Relaxed structures from a DFT study of interstitial H in amorphous In-Ga-Zn oxide (In:Ga:Zn = 2:1:1)

They can include metastable forms and reference structures, such as a clean host or a free molecule. Learned potentials proposed many of the starting structures, and made any amorphous part.

A periodic cell (Ga18HIn36O99Zn18, charge +1), relaxed in HSE06:
172
Lattice="13.0742 0 0 0 13.0742 0 0 0 13.0742" pbc="T T T"
Zn 1.501 5.008 0.038
Zn 12.926 10.441 0.039
O 0.938 3.071 0.146
O 8.453 6.031 0.169
In 3.387 9.379 0.156
O 9.346 9.89 0.476
O 3.005 0.446 0.59
In 6.16 1.772 0.577
Zn 7.584 4.371 0.576
O 0.182 6.457 0.633
O 11.072 1.812 0.704
O 8.148 2.432 0.723
H 10.886 4.418 0.701
Zn 2.759 2.475 0.802
O 5.828 7.402 0.761
Ga 10.648 8.694 0.769
O 2.962 7.477 0.868
Zn 1.695 12.164 1.039
O 12.815 12.352 0.973
In 4.383 5.951 1.274
O 2.856 4.505 1.351
O 12.242 9.314 1.503
O 6.861 11.036 1.529
O 11.242 4.551 1.606
In 12.669 2.747 1.744
O 6.039 4.529 1.745
O 10.18 12.492 1.673
Ga 11.847 6.336 1.812
Zn 8.469 6.902 1.935
Zn 1.392 7.452 1.912
O 4.06 10.229 1.926
Zn 8.761 11.091 1.948
In 5.87 9.143 2
In 9.367 1.3 2.063
O 10.385 7.385 2.057
O 5.43 1.319 2.388
In 3.663 0.311 2.816
O 2.357 1.988 2.78
O 7.58 8.38 2.81
O 2.177 11.985 2.914
In 11.878 12.425 2.872
O 0.544 3.963 3.207
O 1.575 8.866 3.158
O 12.707 1.271 3.32
O 8.444 5.434 3.297
O 12.852 6.743 3.326
In 2.686 4.035 3.379
Zn 9.992 4.376 3.376
O 8.135 0.363 3.46
O 10.152 2.519 3.497
O 4.203 5.446 3.547
Ga 3.221 9.611 3.479
Ga 6.057 4.753 3.557
In 12.626 9.002 3.631
O 4.665 8.473 3.76
O 9.225 10.603 3.763
O 12.879 11.106 4.032
In 6.48 1.299 4.227
Ga 8.112 9.268 4.294
Ga 1.182 1.856 4.425
Ga 12.972 5.179 4.443
O 4.717 0.173 4.701
O 6.378 3.316 4.681
Ga 1.535 11.716 4.722
O 11.219 4.856 4.843
O 6.365 6.099 4.818
Ga 8.173 6.226 4.955
O 3.088 10.653 5.022
O 10.834 12.772 4.978
In 11.221 1.742 5.063
In 8.764 12.143 5.095
O 2.729 2.892 5.164
In 4.463 6.968 5.175
O 1.848 0.375 5.296
O 8.797 7.896 5.297
O 6.976 10.277 5.425
O 1.319 5.383 5.543
O 11.692 9.08 5.466
Zn 5.631 11.805 5.61
O 12.999 2.565 5.696
O 2.699 7.932 5.942
O 7.142 0.117 5.992
Zn 3.593 1.2 6.01
In 11.737 11.127 6.084
O 8.396 5.034 6.343
Zn 2.809 4.323 6.444
O 0.674 11.267 6.442
O 4.44 5.333 6.642
O 9.641 10.759 6.65
In 6.307 4.05 6.683
In 10.369 4.478 6.698
Zn 1.357 6.941 6.677
O 10.132 2.326 6.757
In 10.126 8.561 6.795
In 3.41 9.631 6.826
O 4.991 2.314 7.114
O 5.092 8.14 7.12
O 5.081 11.051 7.317
O 10.421 6.504 7.439
In 6.634 9.496 7.36
Zn 6.533 1.043 7.619
In 0.193 2.851 7.736
O 3.201 0.312 7.921
O 8.303 8.268 8.049
In 1.349 12.368 8.006
O 7.64 2.685 8.09
O 2.144 3.578 8.146
O 11.762 4.207 8.178
Zn 8.478 6.21 8.231
O 0.468 6.525 8.244
Ga 9.301 1.832 8.335
O 0.168 0.964 8.355
O 6.66 5.353 8.368
In 4.958 6.483 8.438
Zn 9.455 11.573 8.432
O 11.485 8.703 8.458
O 2.765 10.62 8.488
O 11.356 11.867 8.525
Ga 11.798 6.884 8.609
O 8.544 0.165 8.761
Ga 4.264 12.014 8.769
In 3.755 2.216 8.887
O 5.588 0.278 9.205
O 3.148 6.232 9.319
O 6.607 9.841 9.444
In 1.401 5.133 9.485
O 10.543 2.158 9.734
O 9.069 5.014 9.735
In 11.963 0.294 9.817
Ga 8.223 8.993 9.801
In 11.955 10.196 9.823
O 0.551 11.626 9.797
O 5.066 3.507 9.894
In 7.259 3.853 9.86
Ga 11.372 4.025 10.047
O 9.55 10.254 9.962
O 0.157 3.593 10.177
O 11.662 6.077 10.283
In 7.213 0.182 10.485
O 5.334 7.294 10.468
In 2.005 10.37 10.57
O 3.745 11.747 10.58
O 2.719 1.757 10.661
Zn 5.206 9.307 10.666
O 0.324 9 10.828
O 7.765 2.099 11.02
Ga 3.395 6.862 11.048
O 8.264 7.633 10.991
O 3.25 8.731 11.168
Zn 0.949 2.264 11.377
O 1.555 6.052 11.412
In 9.732 6.123 11.482
O 12.736 0.864 11.586
Ga 4.867 4.009 11.628
O 7.636 11.589 11.607
In 12.9 7.232 11.692
In 3.784 0.387 11.758
O 10.581 4.088 11.812
O 6.651 4.638 11.819
O 11.648 11.025 11.793
O 10.082 0.154 11.856
In 9.662 2.218 11.894
In 9.601 11.129 11.918
In 6.664 6.796 12.045
O 4.079 5.549 12.192
O 5.789 0.093 12.437
O 10.98 7.604 12.391
O 5.305 9.964 12.487
O 4.512 2.602 12.743
O 1.787 10.662 12.791
Ga 11.652 0.176 12.912
Ga 6.338 11.4 12.905

A periodic cell (Ga18HIn36O99Zn18, charge +1), relaxed in r2SCAN:
172
Lattice="13.0742 0 0 0 13.0742 0 0 0 13.0742" pbc="T T T"
H 11.13 2.721 0.138
O 0.96 3.092 0.14
Zn 1.542 5.031 0.054
O 8.454 6.04 0.17
In 3.373 9.367 0.179
In 6.167 1.796 0.502
Zn 7.631 4.361 0.53
O 9.364 9.894 0.535
O 3.008 0.44 0.58
O 8.181 2.425 0.623
O 11.177 1.928 0.724
O 0.182 6.423 0.681
Zn 2.769 2.457 0.773
O 5.852 7.401 0.768
Ga 10.664 8.672 0.826
O 2.954 7.459 0.893
Zn 1.671 12.177 1.036
O 12.836 12.412 0.958
O 2.912 4.467 1.329
In 4.417 5.95 1.28
O 12.264 9.35 1.482
O 6.888 11.025 1.531
O 10.232 12.576 1.601
O 6.085 4.479 1.695
In 12.789 2.92 1.849
O 11.35 4.484 1.889
Ga 11.858 6.216 1.903
Zn 8.518 6.875 1.939
O 4.1 10.273 1.918
In 9.324 1.325 2.047
Zn 1.4 7.405 1.975
In 5.897 9.137 2.014
Zn 8.781 11.18 1.958
O 10.43 7.361 2.123
O 5.443 1.343 2.331
In 3.696 0.274 2.768
O 2.395 1.964 2.771
O 7.597 8.322 2.827
O 2.18 11.962 2.901
In 11.915 12.462 2.85
O 1.598 8.91 3.125
O 8.084 0.208 3.342
O 12.67 1.355 3.323
Zn 10.031 4.365 3.328
O 8.378 5.387 3.308
O 0.755 3.956 3.4
In 2.904 3.958 3.367
O 12.942 6.742 3.38
Ga 6.26 4.784 3.5
O 4.312 5.476 3.502
Ga 3.233 9.663 3.459
O 9.878 2.49 3.617
In 12.642 9.003 3.625
O 9.317 10.581 3.723
O 4.673 8.503 3.766
O 12.883 11.123 4.029
In 6.516 1.289 4.169
Ga 8.184 9.259 4.26
Ga 1.184 1.938 4.432
Ga 13.007 5.187 4.53
O 6.395 3.308 4.627
O 4.728 0.178 4.666
Ga 1.542 11.74 4.713
O 11.229 4.833 4.858
O 6.4 6.067 4.895
O 10.825 12.773 4.949
In 11.193 1.762 5.029
Ga 8.218 6.229 4.982
O 3.119 10.692 5.017
In 8.758 12.109 5.072
O 2.762 2.911 5.2
In 4.482 6.968 5.157
O 1.831 0.41 5.277
O 8.856 7.896 5.291
O 7.029 10.308 5.367
O 11.731 9.077 5.492
Zn 5.627 11.805 5.562
O 12.974 2.569 5.702
O 1.122 5.344 5.888
O 2.664 7.902 5.933
O 7.154 0.137 5.958
Zn 3.598 1.201 5.98
In 11.745 11.143 6.066
O 8.424 5.03 6.36
O 0.702 11.235 6.426
Zn 2.767 4.37 6.463
In 6.29 4.084 6.612
O 4.411 5.346 6.63
O 9.632 10.739 6.644
In 10.39 4.468 6.711
O 10.14 2.312 6.755
Zn 1.352 7 6.831
In 10.165 8.559 6.82
In 3.408 9.617 6.795
O 4.979 2.324 7.077
O 5.106 8.153 7.077
In 6.666 9.511 7.319
O 5.097 11.051 7.273
O 10.429 6.504 7.483
Zn 6.485 1.053 7.561
In 0.22 2.893 7.71
O 3.198 0.297 7.874
O 7.602 2.68 8.039
O 8.319 8.274 8.045
In 1.347 12.369 7.98
O 2.165 3.583 8.177
O 11.773 4.226 8.216
Zn 8.491 6.21 8.247
O 0.183 0.981 8.307
Ga 9.236 1.789 8.256
O 6.662 5.382 8.326
In 4.949 6.502 8.42
O 0.487 6.654 8.437
Zn 9.439 11.559 8.41
O 11.483 8.7 8.538
O 2.764 10.609 8.477
O 11.348 11.868 8.476
O 8.496 0.122 8.743
Ga 11.777 6.868 8.688
Ga 4.255 11.993 8.723
In 3.743 2.198 8.866
O 5.534 0.295 9.15
O 3.133 6.261 9.305
O 6.614 9.867 9.419
In 1.404 5.118 9.524
In 11.943 0.34 9.733
O 10.467 2.095 9.668
O 4.993 3.582 9.843
In 7.189 3.865 9.793
O 9.045 4.984 9.75
Ga 8.225 9 9.801
O 0.537 11.63 9.796
In 11.916 10.239 9.863
O 9.574 10.266 9.982
Ga 11.374 3.972 10.061
O 0.158 3.561 10.195
In 7.127 0.071 10.442
O 11.64 6.028 10.357
O 5.329 7.336 10.444
O 2.66 1.687 10.624
Zn 5.199 9.352 10.646
In 2.013 10.395 10.579
O 3.797 11.708 10.558
O 7.511 2.053 10.96
Ga 3.396 6.884 11.036
O 8.278 7.625 10.972
O 0.209 9.137 11.117
O 3.22 8.744 11.165
Zn 0.933 2.232 11.4
O 1.562 6.079 11.437
O 12.588 0.946 11.547
In 9.737 6.076 11.517
Ga 4.855 4.029 11.603
O 7.567 11.473 11.564
In 3.778 0.366 11.738
In 9.434 2.171 11.677
O 10.55 3.919 11.78
O 6.655 4.636 11.788
In 12.878 7.218 11.766
O 11.615 11.252 11.851
O 9.896 0.185 11.98
In 6.66 6.81 12.027
In 9.538 11.115 11.957
O 4.1 5.582 12.184
O 5.783 0.056 12.424
O 10.938 7.63 12.399
O 5.296 9.924 12.492
O 4.487 2.58 12.664
Ga 11.606 0.036 12.826
O 1.827 10.716 12.781
Ga 6.31 11.372 12.922
Zn 12.958 10.353 13.005

A periodic cell (Ga18HIn36O99Zn18, charge +1), relaxed in HSE06:
172
Lattice="13.0742 0 0 0 13.0742 0 0 0 13.0742" pbc="T T T"
Zn 1.55 5.037 0.046
H 11.129 2.723 0.139
O 0.969 3.098 0.155
O 8.442 6.026 0.169
In 3.393 9.357 0.16
In 6.149 1.742 0.521
Zn 7.601 4.345 0.528
O 9.403 9.912 0.51
O 3.009 0.438 0.579
O 8.145 2.399 0.631
O 11.184 1.936 0.723
O 0.181 6.429 0.671
O 5.831 7.419 0.746
Zn 2.781 2.466 0.784
Ga 10.669 8.664 0.805
O 2.964 7.463 0.879
Zn 1.689 12.159 1.03
O 12.843 12.406 0.956
In 4.415 5.956 1.276
O 2.903 4.498 1.351
O 12.275 9.319 1.466
O 6.896 10.998 1.5
O 10.23 12.589 1.63
O 6.085 4.534 1.722
In 12.786 2.93 1.844
O 11.365 4.493 1.898
Ga 11.86 6.225 1.89
Zn 1.4 7.419 1.944
O 4.106 10.223 1.911
Zn 8.792 11.157 1.946
In 9.318 1.327 2.046
Zn 8.521 6.86 1.952
In 5.9 9.125 2.023
O 10.428 7.361 2.099
O 5.434 1.324 2.349
In 3.676 0.295 2.804
O 2.416 1.989 2.765
O 7.596 8.327 2.836
In 11.928 12.497 2.836
O 2.211 11.944 2.892
O 1.6 8.888 3.134
O 12.682 1.37 3.31
Zn 10.046 4.367 3.341
O 8.399 5.393 3.335
O 8.078 0.25 3.358
O 0.749 3.939 3.413
In 2.892 3.977 3.37
O 12.927 6.741 3.373
Ga 6.236 4.793 3.526
O 4.303 5.479 3.521
Ga 3.232 9.65 3.459
O 9.91 2.486 3.593
In 12.653 9.004 3.601
O 9.273 10.594 3.734
O 4.678 8.507 3.79
O 12.881 11.131 3.994
In 6.504 1.297 4.179
Ga 8.169 9.257 4.28
Ga 1.184 1.956 4.421
Ga 13.005 5.196 4.516
O 6.394 3.312 4.644
O 4.741 0.175 4.68
Ga 1.541 11.747 4.7
O 11.245 4.808 4.877
O 6.401 6.074 4.906
O 10.824 12.791 4.929
In 11.188 1.774 5.028
Ga 8.218 6.231 4.997
O 3.079 10.667 5.019
In 8.767 12.134 5.057
O 1.867 0.42 5.208
O 2.758 2.924 5.19
In 4.482 6.97 5.166
O 8.862 7.899 5.298
O 7.031 10.287 5.408
O 11.728 9.08 5.454
Zn 5.658 11.81 5.588
O 12.975 2.519 5.718
O 1.127 5.356 5.862
O 7.166 0.136 5.956
Zn 3.591 1.206 5.981
O 2.686 7.899 5.963
In 11.738 11.138 5.991
O 8.437 5.05 6.384
O 0.656 11.322 6.407
Zn 2.759 4.368 6.465
In 6.273 4.079 6.625
O 4.408 5.347 6.627
O 9.678 10.76 6.634
O 10.134 2.327 6.748
In 10.4 4.479 6.722
Zn 1.339 7 6.813
In 10.179 8.565 6.812
In 3.419 9.619 6.793
O 4.965 2.326 7.095
O 5.104 8.145 7.103
In 6.655 9.492 7.337
O 5.087 11.039 7.28
O 10.452 6.513 7.479
Zn 6.484 1.06 7.563
In 0.215 2.873 7.709
O 3.174 0.302 7.882
O 7.6 2.685 8.04
O 8.331 8.276 8.042
In 1.329 12.357 8.006
O 2.144 3.58 8.177
O 11.775 4.199 8.22
Zn 8.48 6.206 8.236
Ga 9.233 1.796 8.25
O 6.636 5.366 8.322
O 0.209 0.989 8.361
In 4.937 6.49 8.42
O 0.483 6.651 8.43
Zn 9.457 11.566 8.412
O 11.489 8.717 8.53
O 2.752 10.603 8.457
O 11.343 11.894 8.554
O 8.497 0.131 8.733
Ga 11.78 6.891 8.692
Ga 4.233 11.997 8.714
In 3.728 2.201 8.874
O 5.537 0.271 9.136
O 3.14 6.226 9.315
O 6.624 9.843 9.419
In 1.394 5.126 9.515
In 11.928 0.373 9.748
O 10.465 2.095 9.663
In 7.179 3.866 9.793
O 9.006 5.007 9.76
Ga 8.237 8.989 9.799
O 0.554 11.591 9.798
O 5 3.545 9.864
In 11.924 10.249 9.865
O 9.569 10.26 9.988
Ga 11.393 3.981 10.069
O 0.166 3.585 10.217
O 11.626 6.031 10.348
In 7.122 0.086 10.421
O 5.324 7.304 10.455
O 3.756 11.727 10.539
Zn 5.206 9.312 10.635
In 2.019 10.374 10.577
O 2.69 1.708 10.65
O 7.539 2.051 10.934
Ga 3.391 6.864 11.038
O 8.269 7.63 10.988
O 3.217 8.727 11.149
O 0.193 9.124 11.12
Zn 0.944 2.242 11.406
O 1.546 6.083 11.423
O 12.613 0.94 11.546
In 9.718 6.071 11.515
Ga 4.855 4.016 11.614
O 7.587 11.525 11.565
In 3.759 0.346 11.744
In 9.44 2.163 11.665
O 10.534 3.914 11.761
O 6.642 4.64 11.787
In 12.869 7.21 11.759
O 11.619 11.254 11.849
In 9.55 11.133 11.938
O 9.927 0.196 11.987
In 6.664 6.801 12.032
O 4.071 5.556 12.187
O 5.763 0.047 12.414
O 10.935 7.596 12.398
O 5.281 9.946 12.453
O 4.507 2.593 12.707
Ga 11.632 0.034 12.817
O 1.84 10.69 12.778
Ga 6.316 11.365 12.9
Zn 12.965 10.343 12.991

A periodic cell (Ga18HIn36O99Zn18, charge +1), relaxed in r2SCAN:
172
Lattice="13.0742 0 0 0 13.0742 0 0 0 13.0742" pbc="T T T"
Zn 12.97 10.374 0.001
O 0.927 3.102 0.091
Zn 1.565 5.05 0.075
O 8.435 6.076 0.179
In 3.38 9.324 0.188
Zn 7.652 4.372 0.535
O 9.283 9.83 0.511
O 3.007 0.442 0.56
In 6.157 1.838 0.558
O 10.998 1.752 0.646
O 8.163 2.44 0.695
O 0.166 6.408 0.663
O 5.817 7.423 0.742
Zn 2.727 2.448 0.778
O 2.932 7.412 0.897
Ga 10.645 8.698 0.858
Zn 1.698 12.161 1.034
O 12.85 12.356 0.962
O 2.918 4.452 1.323
In 4.428 5.932 1.278
O 12.23 9.376 1.533
O 6.851 11.026 1.538
In 12.55 2.874 1.635
O 10.187 12.441 1.562
O 6.088 4.472 1.695
O 11.246 4.509 1.841
Ga 11.834 6.218 1.879
O 4.074 10.248 1.925
In 9.351 1.252 2.043
Zn 8.509 6.891 1.951
Zn 1.401 7.362 2.007
In 5.878 9.143 2.015
Zn 8.74 11.111 1.961
O 10.418 7.37 2.142
O 5.444 1.329 2.366
In 3.705 0.258 2.784
O 2.436 1.957 2.753
O 7.555 8.304 2.846
In 11.886 12.416 2.825
O 2.195 11.945 2.905
O 1.594 8.889 3.133
O 12.59 1.349 3.21
O 0.688 3.869 3.28
Zn 9.978 4.354 3.312
O 8.338 5.391 3.307
O 12.952 6.706 3.345
O 8.086 0.179 3.354
In 2.865 3.97 3.359
Ga 6.258 4.767 3.513
O 4.316 5.466 3.507
Ga 3.218 9.662 3.483
O 9.786 2.488 3.61
In 12.648 9.005 3.631
O 9.298 10.543 3.731
O 4.672 8.512 3.791
O 12.891 11.133 4.048
In 6.53 1.278 4.187
Ga 1.126 1.943 4.27
Ga 8.149 9.241 4.274
Ga 13.001 5.111 4.441
O 6.411 3.298 4.644
O 4.724 0.175 4.69
Ga 1.536 11.772 4.729
O 11.222 4.814 4.81
O 10.807 12.766 4.924
In 11.124 1.759 4.972
O 6.397 6.026 4.952
Ga 8.217 6.214 4.99
O 3.087 10.691 5.042
In 8.747 12.081 5.075
O 1.805 0.466 5.201
O 2.708 2.94 5.189
In 4.489 6.962 5.17
O 8.858 7.882 5.282
O 7.026 10.302 5.396
O 11.761 9.083 5.495
O 12.93 2.541 5.585
Zn 5.62 11.812 5.595
O 1.109 5.31 5.812
Zn 3.551 1.226 5.948
O 2.674 7.906 5.915
O 7.156 0.13 5.971
In 11.755 11.159 6.067
O 8.489 5.036 6.372
Zn 2.757 4.367 6.476
O 0.687 11.351 6.463
In 6.299 4.073 6.63
In 10.484 4.511 6.707
O 4.405 5.329 6.658
Zn 1.314 6.985 6.715
O 9.659 10.757 6.651
O 10.219 2.35 6.785
In 10.169 8.581 6.789
In 3.396 9.616 6.82
O 4.958 2.316 7.066
O 5.098 8.141 7.098
In 6.653 9.502 7.343
O 5.099 11.052 7.303
In 0.217 2.807 7.548
O 10.512 6.538 7.457
Zn 6.474 1.031 7.577
O 3.186 0.305 7.884
O 7.592 2.667 8.015
O 8.338 8.264 8.019
In 1.312 12.404 8.087
Ga 9.24 1.809 8.246
O 2.073 3.584 8.209
O 11.92 4.228 8.22
Zn 8.524 6.208 8.175
O 6.707 5.368 8.356
In 4.973 6.478 8.438
O 0.516 6.72 8.377
Zn 9.458 11.558 8.432
O 0.212 1.062 8.519
O 11.501 8.809 8.483
O 2.763 10.614 8.495
O 11.354 11.928 8.525
O 8.52 0.139 8.716
Ga 11.822 7.007 8.677
Ga 4.26 12.011 8.745
In 3.758 2.209 8.853
O 5.569 0.302 9.199
O 3.158 6.186 9.32
O 6.636 9.824 9.44
In 1.341 5.164 9.474
O 9.212 4.906 9.576
O 10.448 2.189 9.662
In 11.786 0.419 9.816
O 5.064 3.533 9.839
In 7.281 3.83 9.807
Ga 8.256 8.969 9.784
Ga 11.019 4.08 9.883
In 11.942 10.281 9.892
O 0.556 11.627 9.864
O 9.572 10.251 9.989
O 11.64 6.149 10.313
O 5.336 7.324 10.443
In 7.231 0.172 10.479
O 0.055 3.715 10.513
O 2.719 1.705 10.62
In 2.029 10.372 10.597
O 3.798 11.719 10.57
Zn 5.208 9.34 10.66
O 8.289 7.527 10.889
O 7.749 2.107 11.005
Ga 3.399 6.851 11.033
O 0.258 9.104 11.036
O 3.239 8.711 11.177
Zn 1.014 2.089 11.389
H 12.928 4.069 11.394
O 1.556 6.058 11.422
O 12.662 0.887 11.584
Ga 4.891 4.018 11.583
In 9.783 6.139 11.563
O 7.596 11.532 11.582
O 10.037 0.153 11.705
In 3.838 0.378 11.741
O 10.54 4.103 11.729
O 6.697 4.64 11.764
In 12.898 7.25 11.769
O 11.621 11.148 11.901
In 9.646 2.23 11.967
In 6.66 6.803 12.023
In 9.554 11.106 11.969
O 4.127 5.563 12.18
O 5.827 0.103 12.446
O 10.966 7.669 12.435
O 5.288 9.955 12.487
O 4.495 2.591 12.668
O 1.83 10.668 12.806
Ga 11.606 0.048 12.865
Ga 6.318 11.396 12.914

A periodic cell (Ga18HIn36O99Zn18, charge +1), relaxed in HSE06:
172
Lattice="13.0742 0 0 0 13.0742 0 0 0 13.0742" pbc="T T T"
O 0.929 3.11 0.112
Zn 1.563 5.053 0.073
O 8.427 6.059 0.181
In 3.399 9.322 0.167
Zn 7.615 4.359 0.54
O 9.329 9.855 0.488
O 3 0.447 0.558
In 6.144 1.771 0.565
O 11.002 1.761 0.649
O 8.133 2.414 0.696
O 0.17 6.422 0.653
O 5.81 7.432 0.726
Zn 2.742 2.462 0.785
Ga 10.659 8.694 0.839
O 2.947 7.424 0.883
Zn 1.713 12.148 1.029
O 12.853 12.353 0.956
O 2.909 4.485 1.343
In 4.426 5.943 1.276
O 12.252 9.348 1.515
O 6.862 10.998 1.509
In 12.55 2.881 1.642
O 10.189 12.463 1.598
O 6.084 4.529 1.725
O 11.271 4.519 1.848
Ga 11.84 6.229 1.866
O 4.085 10.2 1.916
Zn 8.755 11.096 1.947
In 9.351 1.262 2.047
Zn 8.514 6.879 1.963
Zn 1.402 7.384 1.975
In 5.883 9.128 2.025
O 10.42 7.372 2.118
O 5.438 1.309 2.378
In 3.682 0.286 2.822
O 2.452 1.985 2.75
In 11.902 12.453 2.813
O 7.561 8.315 2.852
O 2.229 11.926 2.894
O 1.6 8.871 3.147
O 12.61 1.362 3.204
O 0.688 3.864 3.304
Zn 10 4.364 3.323
O 8.359 5.398 3.331
O 12.942 6.711 3.336
O 8.084 0.228 3.371
In 2.853 3.991 3.363
Ga 6.232 4.781 3.538
O 4.3 5.474 3.526
Ga 3.222 9.655 3.48
O 9.841 2.49 3.588
In 12.661 9.008 3.609
O 9.258 10.562 3.742
O 4.678 8.518 3.815
O 12.892 11.14 4.012
In 6.517 1.288 4.194
Ga 1.132 1.964 4.275
Ga 8.14 9.244 4.293
Ga 13.006 5.133 4.435
O 4.737 0.176 4.704
O 6.401 3.304 4.661
Ga 1.538 11.776 4.714
O 11.243 4.799 4.828
O 6.395 6.045 4.949
O 10.808 12.783 4.905
In 11.133 1.767 4.979
Ga 8.213 6.224 4.999
O 3.054 10.669 5.044
O 1.848 0.468 5.134
In 8.757 12.107 5.062
O 2.709 2.95 5.181
In 4.485 6.965 5.179
O 8.865 7.889 5.289
O 7.03 10.284 5.433
O 11.755 9.088 5.457
O 12.94 2.489 5.62
Zn 5.649 11.814 5.614
O 1.123 5.331 5.791
O 7.166 0.13 5.966
Zn 3.549 1.231 5.953
O 2.695 7.902 5.954
In 11.75 11.154 5.993
O 8.488 5.053 6.382
O 0.643 11.429 6.44
Zn 2.749 4.363 6.48
In 6.277 4.066 6.644
O 9.701 10.775 6.639
In 10.476 4.519 6.703
O 4.407 5.329 6.659
Zn 1.308 6.987 6.717
O 10.193 2.362 6.767
In 10.185 8.585 6.785
In 3.409 9.618 6.816
O 4.942 2.319 7.087
O 5.101 8.133 7.123
O 5.092 11.042 7.308
O 10.524 6.543 7.45
In 6.646 9.487 7.358
Zn 6.468 1.034 7.576
In 0.197 2.797 7.577
O 3.159 0.31 7.897
O 7.583 2.668 8.016
O 8.348 8.262 8.016
In 1.291 12.396 8.099
Ga 9.23 1.809 8.233
O 2.054 3.581 8.211
O 11.891 4.21 8.217
Zn 8.512 6.202 8.167
O 6.685 5.349 8.357
In 4.967 6.47 8.439
O 0.507 6.701 8.379
Zn 9.475 11.56 8.434
O 0.205 1.057 8.537
O 11.507 8.809 8.482
O 2.755 10.609 8.473
O 11.347 11.945 8.607
O 8.516 0.141 8.707
Ga 11.817 7.006 8.681
Ga 4.237 12.011 8.736
In 3.745 2.207 8.868
O 5.569 0.277 9.185
O 3.168 6.16 9.33
O 6.648 9.798 9.44
In 1.346 5.165 9.474
O 10.437 2.188 9.645
O 9.189 4.902 9.572
In 11.772 0.449 9.837
In 7.269 3.82 9.808
Ga 8.267 8.948 9.781
O 5.068 3.496 9.864
Ga 10.974 4.081 9.866
In 11.951 10.283 9.891
O 0.578 11.587 9.855
O 9.564 10.238 9.991
O 11.621 6.146 10.311
In 7.221 0.179 10.455
O 0.072 3.721 10.502
O 5.339 7.295 10.452
O 2.74 1.721 10.647
Zn 5.215 9.303 10.648
In 2.034 10.348 10.588
O 3.762 11.729 10.552
O 8.289 7.513 10.896
O 7.761 2.098 10.991
Ga 3.4 6.835 11.037
O 0.249 9.091 11.039
O 3.239 8.696 11.161
Zn 1.016 2.113 11.4
H 12.907 4.089 11.362
O 1.546 6.06 11.413
O 12.688 0.878 11.582
Ga 4.894 4.005 11.599
In 9.776 6.129 11.576
O 7.619 11.582 11.59
O 10.062 0.169 11.722
In 3.808 0.35 11.747
O 10.515 4.091 11.71
O 6.692 4.638 11.76
In 12.892 7.241 11.755
In 9.569 11.122 11.944
O 11.624 11.149 11.886
In 9.632 2.225 11.976
In 6.667 6.791 12.027
O 4.113 5.544 12.184
O 5.796 0.083 12.434
O 10.97 7.637 12.438
O 5.28 9.969 12.452
O 4.518 2.604 12.712
O 1.844 10.651 12.798
Ga 11.625 0.069 12.865
Ga 6.325 11.384 12.895
Zn 12.974 10.376 13.056
